Relaxed structures: P-6m2 GaSe(0001) on P63/mmc Al5C3N(0001)

3 cells of GaSe(0001) on 4 of Al5C3N(0001), with [1-100] along [11-20]; the film is strained by +2.0% and +2.0% in the plane and −1.2% along its normal. The learned potential PET-MAD placed the film on the substrate, for up to three pairs of terminations. DFT then relaxed up to 6 Å on each side of the interface, with the rest of the substrate held and the rest of the film rigid, and the same atoms of each slab alone.

The interface (40 Al, 24 C, 24 Ga, 8 N and 24 Se atoms), relaxed in r2SCAN+rVV10:
120
Lattice="6.6445 0 0 -3.3223 5.7543 0 0 0 64" pbc="T T F"
N -1.659 2.874 6.746
N 1.663 2.874 6.746
N -3.32 5.751 6.746
N 0.002 5.751 6.746
Al 1.663 0.956 6.885
Al 4.985 0.956 6.885
Al 0.001 3.833 6.885
Al 3.324 3.833 6.885
Al 1.662 2.873 8.776
Al 4.985 2.873 8.776
Al 0.001 5.75 8.776
Al 3.324 5.75 8.776
C 1.663 0.955 9.096
C 4.985 0.955 9.096
C 0.002 3.832 9.096
C 3.324 3.832 9.096
Al 1.661 0.959 11.008
Al 4.984 0.959 11.008
Al 0 3.836 11.008
Al 3.322 3.836 11.008
C 0 0 11.998
C 3.322 0 11.998
C -1.661 2.877 11.998
C 1.661 2.877 11.998
Al 0 1.918 12.989
Al 3.322 1.918 12.989
Al -1.661 4.795 12.989
Al 1.661 4.795 12.989
C 0 1.918 14.905
C 3.322 1.918 14.905
C -1.661 4.795 14.905
C 1.661 4.795 14.905
Al 0 0 15.197
Al 3.322 0 15.197
Al -1.661 2.877 15.197
Al 1.661 2.877 15.197
N 0 0 17.187
N 3.322 0 17.187
Al 0 1.918 17.187
Al 3.322 1.918 17.187
N -1.661 2.877 17.187
N 1.661 2.877 17.187
Al -1.661 4.795 17.187
Al 1.661 4.795 17.187
Al 0 0 19.177
Al 3.322 0 19.177
Al -1.661 2.877 19.177
Al 1.661 2.877 19.177
C 0 1.918 19.469
C 3.322 1.918 19.469
C -1.661 4.795 19.469
C 1.661 4.795 19.469
Al -0.001 1.917 21.386
Al 3.322 1.92 21.384
Al -1.661 4.797 21.384
Al 1.658 4.797 21.384
C -0.001 0.004 22.377
C 3.322 0 22.377
C 1.66 2.877 22.377
C 4.982 2.878 22.378
Al 1.667 0.957 23.381
Al 4.977 0.958 23.382
Al -0.002 3.837 23.378
Al 3.32 3.844 23.368
C 1.667 0.959 25.32
C 4.977 0.961 25.321
C -0.003 3.831 25.315
C 3.318 3.848 25.3
Al -0.001 0.009 25.546
Al 1.663 2.879 25.537
Al 4.975 2.881 25.539
Al 0 5.748 25.576
Se 0.117 1.358 28.814
Se 3.436 3.265 28.834
Se 0.114 5.205 28.818
Ga -0.991 3.275 29.943
Ga 2.332 5.2 29.942
Ga 2.326 1.354 29.952
Ga 2.328 1.357 32.381
Ga -0.989 3.278 32.378
Ga 2.33 5.194 32.377
Se 0.115 1.358 33.498
Se 3.438 3.276 33.498
Se 0.115 5.194 33.498
Se 2.338 1.364 36.73
Se -0.984 3.283 36.73
Se 2.338 5.201 36.73
Ga 4.553 1.364 37.853
Ga 1.231 3.283 37.853
Ga -2.092 5.201 37.853
Ga 4.552 1.362 40.286
Ga 1.23 3.28 40.286
Ga -2.092 5.198 40.286
Se 2.337 1.362 41.41
Se -0.985 3.28 41.41
Se 2.337 5.199 41.41
Se 0.117 1.359 44.644
Se 3.439 3.277 44.644
Se 0.117 5.195 44.644
Ga 2.331 1.359 45.77
Ga -0.991 3.278 45.77
Ga 2.331 5.196 45.77
Ga 2.331 1.358 48.205
Ga -0.992 3.276 48.205
Ga 2.331 5.194 48.205
Se 0.115 1.358 49.331
Se 3.438 3.276 49.331
Se 0.115 5.194 49.331
Se 2.338 1.364 52.563
Se -0.984 3.283 52.563
Se 2.338 5.201 52.563
Ga 4.554 1.364 53.688
Ga 1.232 3.282 53.688
Ga -2.091 5.2 53.688
Ga 4.552 1.36 56.132
Ga 1.23 3.278 56.132
Ga -2.092 5.197 56.132
Se 2.338 1.361 57.261
Se -0.984 3.279 57.261
Se 2.338 5.197 57.261

The strained slab of P-6m2 GaSe(0001) alone (24 Ga and 24 Se atoms), relaxed in r2SCAN+rVV10:
48
Lattice="6.6445 0 0 -3.3223 5.7543 0 0 0 43.2" pbc="T T F"
Se 0.114 1.358 7.369
Se 3.436 3.276 7.369
Se 0.114 5.194 7.369
Ga 2.328 1.357 8.498
Ga -0.995 3.275 8.498
Ga 2.328 5.194 8.498
Ga 2.33 1.361 10.941
Ga -0.993 3.279 10.941
Ga 2.33 5.197 10.941
Se 0.114 1.361 12.068
Se 3.437 3.279 12.068
Se 0.114 5.197 12.068
Se 2.337 1.367 15.3
Se -0.985 3.286 15.3
Se 2.337 5.204 15.3
Ga 4.552 1.367 16.423
Ga 1.23 3.285 16.423
Ga -2.093 5.204 16.423
Ga 4.551 1.365 18.857
Ga 1.229 3.283 18.857
Ga -2.093 5.201 18.857
Se 2.336 1.365 19.98
Se -0.986 3.283 19.98
Se 2.336 5.202 19.98
Se 0.116 1.362 23.215
Se 3.438 3.28 23.215
Se 0.116 5.198 23.215
Ga 2.33 1.363 24.34
Ga -0.992 3.281 24.34
Ga 2.33 5.199 24.34
Ga 2.33 1.361 26.775
Ga -0.993 3.279 26.775
Ga 2.33 5.197 26.775
Se 0.114 1.361 27.901
Se 3.437 3.279 27.901
Se 0.114 5.197 27.901
Se 2.337 1.367 31.133
Se -0.985 3.286 31.133
Se 2.337 5.204 31.133
Ga 4.553 1.367 32.259
Ga 1.231 3.285 32.259
Ga -2.092 5.203 32.259
Ga 4.551 1.363 34.702
Ga 1.229 3.281 34.702
Ga -2.093 5.199 34.702
Se 2.337 1.364 35.831
Se -0.985 3.282 35.831
Se 2.337 5.2 35.831

The interface (40 Al, 24 C, 24 Ga, 8 N and 24 Se atoms), relaxed in r2SCAN+rVV10:
120
Lattice="6.6445 0 0 -3.3223 5.7543 0 0 0 64" pbc="T T F"
N -1.659 2.874 6.742
N 1.663 2.874 6.742
N -3.32 5.751 6.742
N 0.002 5.751 6.742
Al 1.663 0.956 6.881
Al 4.985 0.956 6.881
Al 0.001 3.833 6.881
Al 3.324 3.833 6.881
Al 1.662 2.873 8.772
Al 4.985 2.873 8.772
Al 0.001 5.75 8.772
Al 3.324 5.75 8.772
C 1.663 0.955 9.092
C 4.985 0.955 9.092
C 0.002 3.832 9.092
C 3.324 3.832 9.092
Al 1.661 0.959 11.004
Al 4.984 0.959 11.004
Al 0 3.836 11.004
Al 3.322 3.836 11.004
C 0 0 11.994
C 3.322 0 11.994
C -1.661 2.877 11.994
C 1.661 2.877 11.994
Al 0 1.918 12.986
Al 3.322 1.918 12.986
Al -1.661 4.795 12.986
Al 1.661 4.795 12.986
C 0 1.918 14.901
C 3.322 1.918 14.901
C -1.661 4.795 14.901
C 1.661 4.795 14.901
Al 0 0 15.193
Al 3.322 0 15.193
Al -1.661 2.877 15.193
Al 1.661 2.877 15.193
N 0 0 17.183
N 3.322 0 17.183
Al 0 1.918 17.183
Al 3.322 1.918 17.183
N -1.661 2.877 17.183
N 1.661 2.877 17.183
Al -1.661 4.795 17.183
Al 1.661 4.795 17.183
Al 0 0 19.174
Al 3.322 0 19.174
Al -1.661 2.877 19.174
Al 1.661 2.877 19.174
C 0 1.918 19.466
C 3.322 1.918 19.466
C -1.661 4.795 19.466
C 1.661 4.795 19.466
Al 0 1.917 21.382
Al 3.323 1.918 21.38
Al -1.661 4.795 21.381
Al 1.658 4.797 21.381
C 0 0.002 22.374
C 1.659 2.876 22.374
C 4.982 2.878 22.374
C 0.002 5.753 22.373
Al 1.67 0.954 23.373
Al 4.98 0.962 23.378
Al -0.004 3.836 23.378
Al 3.317 3.839 23.366
C 1.67 0.954 25.311
C 4.983 0.964 25.318
C -0.005 3.832 25.317
C 3.312 3.842 25.299
Al 0.002 0.005 25.533
Al 1.658 2.873 25.534
Al 4.973 2.882 25.547
Al 0.006 5.749 25.569
Se 0.569 1.57 28.816
Se 3.905 3.47 28.831
Se 0.56 5.395 28.81
Ga 2.784 1.556 29.942
Ga 2.785 5.402 29.933
Ga -0.534 3.477 29.953
Ga 2.785 1.559 32.376
Ga -0.533 3.48 32.381
Ga 2.784 5.396 32.373
Se 0.571 1.56 33.496
Se 3.893 3.478 33.496
Se 0.571 5.396 33.496
Se 4.995 1.557 36.731
Se 1.673 3.475 36.731
Se -1.649 5.393 36.731
Ga 0.565 1.557 37.856
Ga 3.888 3.475 37.856
Ga 0.565 5.393 37.856
Ga 0.565 1.555 40.291
Ga 3.887 3.474 40.291
Ga 0.564 5.392 40.291
Se 4.994 1.556 41.417
Se 1.672 3.474 41.417
Se -1.651 5.392 41.417
Se 0.572 1.562 44.649
Se 3.894 3.48 44.649
Se 0.572 5.398 44.649
Ga 2.787 1.562 45.772
Ga -0.536 3.48 45.772
Ga 2.787 5.398 45.772
Ga 2.786 1.559 48.206
Ga -0.536 3.477 48.206
Ga 2.786 5.395 48.206
Se 0.571 1.56 49.329
Se 3.893 3.478 49.329
Se 0.571 5.396 49.329
Se 4.995 1.557 52.563
Se 1.673 3.475 52.563
Se -1.649 5.393 52.563
Ga 0.566 1.556 53.689
Ga 3.889 3.475 53.689
Ga 0.566 5.393 53.689
Ga 0.564 1.553 56.133
Ga 3.886 3.471 56.133
Ga 0.564 5.389 56.133
Se 4.995 1.554 57.262
Se 1.673 3.472 57.262
Se -1.65 5.39 57.262

The strained slab of P-6m2 GaSe(0001) alone (24 Ga and 24 Se atoms), relaxed in r2SCAN+rVV10:
48
Lattice="6.6445 0 0 -3.3223 5.7543 0 0 0 43.2" pbc="T T F"
Se 0.572 1.557 7.369
Se 3.894 3.475 7.369
Se 0.572 5.393 7.369
Ga 2.785 1.556 8.497
Ga -0.537 3.474 8.497
Ga 2.785 5.393 8.497
Ga 2.787 1.56 10.939
Ga -0.536 3.478 10.939
Ga 2.787 5.396 10.939
Se 0.571 1.56 12.066
Se 3.894 3.479 12.066
Se 0.571 5.397 12.066
Se 4.996 1.557 15.3
Se 1.673 3.475 15.3
Se -1.649 5.394 15.3
Ga 0.566 1.558 16.425
Ga 3.888 3.476 16.425
Ga 0.566 5.394 16.425
Ga 0.565 1.556 18.86
Ga 3.887 3.474 18.86
Ga 0.565 5.392 18.86
Se 4.994 1.556 19.987
Se 1.672 3.474 19.987
Se -1.65 5.393 19.987
Se 0.572 1.563 23.218
Se 3.895 3.481 23.218
Se 0.572 5.399 23.218
Ga 2.787 1.563 24.341
Ga -0.535 3.481 24.341
Ga 2.787 5.399 24.341
Ga 2.786 1.56 26.775
Ga -0.536 3.478 26.775
Ga 2.786 5.396 26.775
Se 0.571 1.56 27.899
Se 3.894 3.479 27.899
Se 0.571 5.397 27.899
Se 4.996 1.557 31.133
Se 1.673 3.475 31.133
Se -1.649 5.394 31.133
Ga 0.567 1.557 32.258
Ga 3.889 3.475 32.258
Ga 0.567 5.393 32.258
Ga 0.564 1.554 34.702
Ga 3.887 3.472 34.702
Ga 0.564 5.39 34.702
Se 4.995 1.554 35.831
Se 1.673 3.472 35.831
Se -1.649 5.391 35.831

The interface (40 Al, 24 C, 24 Ga, 8 N and 24 Se atoms), relaxed in r2SCAN+rVV10:
120
Lattice="6.6445 0 0 -3.3223 5.7543 0 0 0 64" pbc="T T F"
Al 1.66 2.876 6.692
Al 4.983 2.876 6.692
Al -0.001 5.753 6.692
Al 3.322 5.753 6.692
C 0 1.917 6.936
C 3.322 1.917 6.936
C -1.662 4.794 6.936
C 1.661 4.794 6.936
Al 0.003 1.916 8.877
Al 3.326 1.916 8.877
Al -1.658 4.793 8.877
Al 1.665 4.793 8.877
C -1.66 2.875 9.884
C 1.662 2.875 9.884
C -3.322 5.753 9.884
C 0.001 5.753 9.884
Al 1.661 0.958 10.869
Al 4.984 0.958 10.869
Al 0 3.835 10.869
Al 3.323 3.835 10.869
C 1.661 0.959 12.782
C 4.983 0.959 12.782
C 0 3.836 12.782
C 3.322 3.836 12.782
Al 0 0 13.074
Al 3.322 0 13.074
Al -1.661 2.877 13.074
Al 1.661 2.877 13.074
N 0 0 15.065
N 3.322 0 15.065
Al 1.661 0.959 15.065
Al 4.983 0.959 15.065
N -1.661 2.877 15.065
N 1.661 2.877 15.065
Al 0 3.836 15.065
Al 3.322 3.836 15.065
Al 0 0 17.055
Al 3.322 0 17.055
Al -1.661 2.877 17.055
Al 1.661 2.877 17.055
C 1.661 0.959 17.347
C 4.983 0.959 17.347
C 0 3.836 17.347
C 3.322 3.836 17.347
Al 1.661 0.959 19.263
Al 4.983 0.959 19.263
Al 0 3.836 19.263
Al 3.322 3.836 19.263
C 0 0 20.254
C 3.322 0 20.254
C -1.661 2.877 20.254
C 1.661 2.877 20.254
Al 0.002 1.918 21.249
Al 3.321 1.918 21.249
Al -1.661 4.797 21.249
Al 1.661 4.796 21.249
C 0.002 1.919 23.163
C 3.321 1.919 23.163
C -1.661 4.798 23.163
C 1.662 4.797 23.162
Al 3.326 0 23.477
Al 6.642 0 23.477
Al -1.661 2.878 23.471
Al 1.661 2.883 23.477
Al 0.001 1.919 25.358
Al 3.322 1.92 25.358
Al -1.66 4.797 25.358
Al 1.661 4.798 25.391
N 0.001 0.001 25.503
N 3.322 0.002 25.504
N -1.66 2.878 25.483
N 1.661 2.879 25.503
Se 1.651 1.008 28.843
Se 1.655 4.844 28.845
Se -1.669 2.926 28.88
Ga 3.861 1.002 29.977
Ga 0.554 2.925 29.979
Ga -2.777 4.852 29.98
Ga 3.866 1.005 32.412
Ga 0.548 2.927 32.413
Ga -2.779 4.847 32.413
Se 1.653 1.008 33.534
Se -1.67 2.926 33.534
Se 1.653 4.844 33.534
Se 3.876 1.014 36.765
Se 0.553 2.932 36.765
Se -2.769 4.851 36.765
Ga -0.554 1.014 37.889
Ga 2.768 2.932 37.889
Ga -0.554 4.85 37.889
Ga -0.555 1.011 40.322
Ga 2.767 2.929 40.322
Ga -0.555 4.848 40.322
Se 3.874 1.012 41.446
Se 0.552 2.93 41.446
Se -2.77 4.848 41.446
Se 1.654 1.009 44.68
Se -1.668 2.927 44.68
Se 1.654 4.845 44.68
Ga 3.869 1.009 45.806
Ga 0.546 2.927 45.806
Ga -2.776 4.846 45.806
Ga 3.868 1.008 48.24
Ga 0.546 2.926 48.24
Ga -2.777 4.844 48.24
Se 1.653 1.008 49.367
Se -1.67 2.926 49.367
Se 1.653 4.844 49.367
Se 3.876 1.014 52.598
Se 0.553 2.932 52.598
Se -2.769 4.851 52.598
Ga -0.553 1.014 53.724
Ga 2.769 2.932 53.724
Ga -0.553 4.85 53.724
Ga -0.555 1.01 56.168
Ga 2.767 2.928 56.168
Ga -0.555 4.846 56.168
Se 3.876 1.011 57.296
Se 0.553 2.929 57.296
Se -2.769 4.847 57.296
